Relaxed crystal structures

BaZn2Sb2 (Pnma), relaxed in HSE06+D3:
{"group": "Pnma", "cell": {"a": 10.319, "b": 4.429, "c": 11.494}, "sites": [["Ba", "4c", 0.2472, 0.25, 0.3184], ["Zn", "4c", 0.0567, 0.25, 0.6174], ["Zn", "4c", 0.0905, 0.25, 0.0451], ["Sb", "4c", 0.4716, 0.25, 0.6664], ["Sb", "4c", 0.3455, 0.25, 0.0324]]}

BaZn2As2 (Pnma), relaxed in HSE06+D3:
{"group": "Pnma", "cell": {"a": 9.827, "b": 4.178, "c": 10.744}, "sites": [["Ba", "4c", 0.2463, 0.25, 0.324], ["Zn", "4c", 0.0503, 0.25, 0.6163], ["Zn", "4c", 0.0958, 0.25, 0.0485], ["As", "4c", 0.4772, 0.25, 0.6626], ["As", "4c", 0.3478, 0.25, 0.0375]]}

BaCd2As2 (Pnma), relaxed in HSE06+D3:
{"group": "Pnma", "cell": {"a": 10.389, "b": 4.381, "c": 11.321}, "sites": [["Ba", "4c", 0.2489, 0.25, 0.3166], ["Cd", "4c", 0.0611, 0.25, 0.6103], ["Cd", "4c", 0.0881, 0.25, 0.0469], ["As", "4c", 0.4731, 0.25, 0.6728], ["As", "4c", 0.3376, 0.25, 0.0239]]}

BaCdZnAs2 (Pnma), relaxed in HSE06+D3:
{"group": "Pnma", "cell": {"a": 10.148, "b": 4.283, "c": 10.995}, "sites": [["Ba", "4c", 0.2512, 0.25, 0.3196], ["Cd", "4c", 0.0537, 0.25, 0.616], ["Zn", "4c", 0.0903, 0.25, 0.0464], ["As", "4c", 0.4711, 0.25, 0.6574], ["As", "4c", 0.3325, 0.25, 0.0287]]}

KCdGaAs2 (Pnma), relaxed in HSE06+D3:
{"group": "Pnma", "cell": {"a": 10.528, "b": 4.226, "c": 10.871}, "sites": [["K", "4c", 0.2559, 0.25, 0.3277], ["Ga", "4c", 0.0347, 0.25, 0.6232], ["Cd", "4c", 0.1144, 0.25, 0.0557], ["As", "4c", 0.4823, 0.25, 0.662], ["As", "4c", 0.3664, 0.25, 0.0418]]}

KZnGaAs2 (Pnma), relaxed in HSE06+D3:
{"group": "Pnma", "cell": {"a": 10.114, "b": 4.112, "c": 10.549}, "sites": [["K", "4c", 0.2565, 0.25, 0.3284], ["Ga", "4c", 0.0349, 0.25, 0.6264], ["Zn", "4c", 0.1091, 0.25, 0.0541], ["As", "4c", 0.4746, 0.25, 0.6522], ["As", "4c", 0.3572, 0.25, 0.042]]}

RbZnInAs2 (Pnma), relaxed in HSE06+D3:
{"group": "Pnma", "cell": {"a": 10.464, "b": 4.29, "c": 11.007}, "sites": [["Rb", "4c", 0.2595, 0.25, 0.3309], ["In", "4c", 0.0358, 0.25, 0.6303], ["Zn", "4c", 0.1072, 0.25, 0.0542], ["As", "4c", 0.4715, 0.25, 0.6413], ["As", "4c", 0.349, 0.25, 0.0409]]}

CsCdAlSb2 (Pnma), relaxed in HSE06+D3:
{"group": "Pnma", "cell": {"a": 11.285, "b": 4.63, "c": 11.717}, "sites": [["Cs", "4c", 0.2517, 0.25, 0.3322], ["Al", "4c", 0.0314, 0.25, 0.6245], ["Cd", "4c", 0.1136, 0.25, 0.0528], ["Sb", "4c", 0.4748, 0.25, 0.6577], ["Sb", "4c", 0.3688, 0.25, 0.0469]]}

KZnInAs2 (Pnma), relaxed in HSE06+D3:
{"group": "Pnma", "cell": {"a": 10.411, "b": 4.248, "c": 10.914}, "sites": [["K", "4c", 0.2628, 0.25, 0.3301], ["In", "4c", 0.0377, 0.25, 0.629], ["Zn", "4c", 0.106, 0.25, 0.0547], ["As", "4c", 0.4726, 0.25, 0.6431], ["As", "4c", 0.3456, 0.25, 0.0384]]}

CsZnInAs2 (Pnma), relaxed in HSE06+D3:
{"group": "Pnma", "cell": {"a": 10.571, "b": 4.347, "c": 11.128}, "sites": [["Cs", "4c", 0.2572, 0.25, 0.3324], ["In", "4c", 0.0334, 0.25, 0.6318], ["Zn", "4c", 0.1085, 0.25, 0.0543], ["As", "4c", 0.4701, 0.25, 0.6386], ["As", "4c", 0.3533, 0.25, 0.0435]]}

CsZnGaAs2 (Pnma), relaxed in HSE06+D3:
{"group": "Pnma", "cell": {"a": 10.345, "b": 4.228, "c": 10.751}, "sites": [["Cs", "4c", 0.253, 0.25, 0.3329], ["Ga", "4c", 0.0303, 0.25, 0.6293], ["Zn", "4c", 0.1108, 0.25, 0.0552], ["As", "4c", 0.4721, 0.25, 0.6469], ["As", "4c", 0.3654, 0.25, 0.047]]}

CsZnInAs2 (P21/c), relaxed in HSE06+D3:
{"group": "P2_1/c", "cell": {"a": 8.007, "b": 5.977, "c": 11.993, "beta": 112}, "sites": [["Cs", "4e", -0.0003, 0.2512, 0.1249], ["Zn", "4e", 0.5005, 0.4996, 0.6194], ["In", "4e", 0.5002, 0.499, 0.8704], ["As", "4e", 0.2883, 0.2586, 0.4476], ["As", "4e", 0.2833, 0.7504, 0.1964]]}

CsZnInAs2 (Cccm), relaxed in HSE06+D3:
{"group": "Cccm", "cell": {"a": 14.812, "b": 5.945, "c": 6.053}, "sites": [["Cs", "4f", 0.25, 0.75, 0], ["In", "4a", 0, 0, 0.25], ["Zn", "4b", 0, 0.5, 0.25], ["As", "8l", 0.1061, 0.2636, 0]]}

CsZnInAs2 (I-4m2), relaxed in HSE06+D3:
{"group": "I-4m2", "cell": {"a": 4.236, "c": 14.798}, "sites": [["Cs", "2a", 0, 0, 0], ["Zn", "2c", 0, 0.5, 0.25], ["In", "2d", 0, 0.5, 0.75], ["As", "4e", 0, 0, 0.3574]]}

CsZnInAs2 (C2/m), relaxed in HSE06+D3:
{"group": "C2/m", "cell": {"a": 15.395, "b": 4.215, "c": 8.513, "beta": 104.63}, "sites": [["Cs", "4i", 0.0042, 0, 0.2543], ["Zn", "4i", 0.2355, 0, 0.0946], ["In", "4i", 0.2591, 0, 0.6492], ["As", "4i", 0.3516, 0, 0.419], ["As", "4i", 0.3605, 0, 0.9506]]}
